Relaxed surfaces of CsAu3 (R-3m)

Miller indices refer to the conventional cell with roughly a = 4.8 Å, c = 18.8 Å. A slab's termination, or an adsorbate's site, needn't be the most stable one. Unless it was free, the lattice is the bulk crystal's, which may come from another functional.

A (0001) slab (18 Au and 6 Cs atoms), relaxed in r2SCAN+rVV10:
24
Lattice="4.7516 0 0 0 8.2299 0 0 0 34.9627" pbc="T T F"
Cs 0 8.087 8.51
Au 0 2.693 10.987
Au 2.376 4.079 11.134
Au 2.376 6.832 11.118
Au 0 5.455 11.238
Au 2.376 1.339 11.307
Au 0 8.2 11.714
Cs 0 2.835 14.298
Cs 2.376 6.819 14.43
Au 2.376 1.368 17.219
Au 0 5.491 17.331
Au 0 0 17.481
Au 2.376 4.115 17.481
Au 0 2.739 17.631
Au 2.376 6.862 17.744
Cs 2.376 1.411 20.533
Cs 0 5.395 20.665
Au 0 0.03 23.249
Au 0 2.775 23.725
Au 2.376 6.891 23.656
Au 2.376 1.398 23.845
Au 2.376 4.151 23.828
Au 0 5.537 23.976
Cs 0 0.143 26.453

A (0001) slab (9 Au and 3 Cs atoms), relaxed in r2SCAN+rVV10 with the first 4 atoms held:
12
Lattice="4.7516 0 0 -2.3758 4.115 0 0 0 32.0741" pbc="T T F"
Au 0 2.743 14.384
Au 2.376 1.372 14.593
Au 0 0 14.801
Cs 0 2.743 17.69
Au 0 0 8.242
Au 2.376 1.372 8.433
Au 0 2.743 8.433
Cs 0 0 11.505
Au 2.376 1.372 20.445
Au 0 0 20.802
Au 0 2.743 21.054
Cs 2.376 1.372 23.641

A (10-14) slab (15 Au and 5 Cs atoms), relaxed in r2SCAN+rVV10:
20
Lattice="4.7516 0 0 0 8.2748 0 0 0 30.4784" pbc="T T F"
Au 0 2.847 8.642
Cs 2.376 0.069 8.689
Au 2.376 3.987 9.252
Au 0 5.296 9.942
Au 2.376 6.027 11.138
Au 0 7.017 12.097
Cs 0 2.827 12.18
Au 2.376 8.029 13.046
Au 0 0.323 14.352
Au 2.376 1.409 15.239
Cs 2.376 5.546 15.239
Au 0 2.495 16.126
Au 2.376 3.063 17.433
Cs 0 8.266 18.298
Au 0 4.075 18.381
Au 2.376 5.066 19.341
Au 0 5.797 20.536
Au 2.376 7.106 21.226
Cs 2.376 2.748 21.789
Au 0 8.246 21.836

A (10-17) slab (42 Au and 14 Cs atoms), relaxed in r2SCAN+rVV10:
56
Lattice="9.5031 0 0 -2.3758 11.4263 0 0 0 31.9952" pbc="T T F"
Cs 7.137 9.163 7.312
Au 0.012 6.009 9.253
Au 4.741 6.013 9.252
Au 2.376 7.285 9.563
Au 7.128 7.115 9.881
Au 0.001 8.669 9.99
Au 4.753 8.67 9.991
Cs 7.112 3.302 10.09
Cs 2.387 3.377 10.102
Au 2.376 9.845 10.671
Au 7.129 9.772 10.81
Au 0.002 11.017 11.4
Au 4.751 11.007 11.416
Au 0 0.841 11.996
Au 4.752 0.836 12
Cs 0.082 6.818 12.742
Cs 4.664 6.816 12.744
Au 7.128 1.747 13.083
Au 2.376 1.756 13.067
Au 0 2.946 13.781
Au 4.752 2.935 13.795
Au 7.126 4.143 14.442
Au 2.377 4.134 14.455
Cs 7.132 10.407 14.731
Cs 2.367 10.428 14.75
Au -0.003 5.064 15.545
Au 4.754 5.059 15.554
Au 2.376 6.379 16.014
Au 7.127 6.4 15.981
Au 4.749 7.72 16.441
Au 0.003 7.715 16.451
Cs 7.136 2.35 17.245
Cs 2.371 2.371 17.264
Au 7.126 8.644 17.541
Au 2.377 8.635 17.553
Au 0 9.833 18.215
Au 4.751 9.843 18.201
Au 2.375 11.032 18.912
Au 7.127 11.023 18.928
Cs -0.082 5.961 19.253
Cs 4.84 5.962 19.252
Au 2.376 0.511 19.999
Au 7.126 0.517 19.995
Au -0.002 1.762 20.595
Au 4.752 1.771 20.58
Au 2.375 3.007 21.185
Au 7.127 2.933 21.324
Cs 7.116 9.401 21.893
Cs 2.392 9.477 21.905
Au -0.001 4.109 22.005
Au 4.75 4.109 22.004
Au 2.375 5.664 22.115
Au 7.127 5.494 22.433
Au -0.012 6.77 22.742
Au 4.762 6.766 22.743
Cs 2.366 3.616 24.683

A (01-18) slab (42 Au and 14 Cs atoms), relaxed in r2SCAN+rVV10:
56
Lattice="9.5031 0 0 0 12.6008 0 0 0 30.5397" pbc="T T F"
Cs 0.032 1.372 7.655
Au 4.734 6.5 8.947
Au 4.737 3.756 9.326
Au 2.353 5.309 9.266
Au 7.119 5.307 9.254
Au 9.489 4.089 9.605
Au 2.345 2.713 10.208
Au 7.136 2.71 10.198
Cs 2.361 8.929 10.208
Cs 7.07 8.957 10.187
Au 4.743 1.401 10.69
Au 9.493 1.577 11.009
Au 2.359 0.165 11.279
Au 7.127 0.171 11.284
Au 4.744 11.685 12.136
Au 9.496 11.701 12.191
Cs 4.741 5.235 12.283
Cs 9.417 5.45 12.458
Au 2.373 10.645 13.08
Au 7.12 10.646 13.08
Au 4.747 9.26 13.435
Au 9.499 9.263 13.462
Cs 2.38 1.798 14.175
Cs 7.11 1.81 14.189
Au 2.37 8.149 14.262
Au 7.127 8.189 14.327
Au 4.747 7.036 15.069
Au 0.008 7.129 15.246
Au 2.368 5.589 15.294
Au 7.132 5.683 15.471
Au 4.752 4.53 16.212
Au 0.006 4.57 16.278
Cs 4.768 10.908 16.351
Cs 9.499 10.92 16.364
Au 2.38 3.455 17.078
Au 7.132 3.458 17.105
Au 0.003 2.073 17.459
Au 4.759 2.072 17.46
Cs 2.462 7.268 18.082
Au 2.382 1.017 18.348
Cs 7.138 7.483 18.256
Au 7.135 1.033 18.404
Au 4.752 12.547 19.256
Au 0.017 12.553 19.261
Au 2.386 11.141 19.531
Au 7.136 11.318 19.85
Cs 0.015 3.789 20.332
Au 0.031 10.006 20.332
Au 4.743 10.008 20.342
Cs 4.809 3.761 20.352
Au 2.39 8.63 20.935
Au 7.142 8.962 21.214
Au 0.023 7.41 21.274
Au 4.76 7.412 21.286
Au 7.145 6.218 21.592
Cs 2.343 11.346 22.884
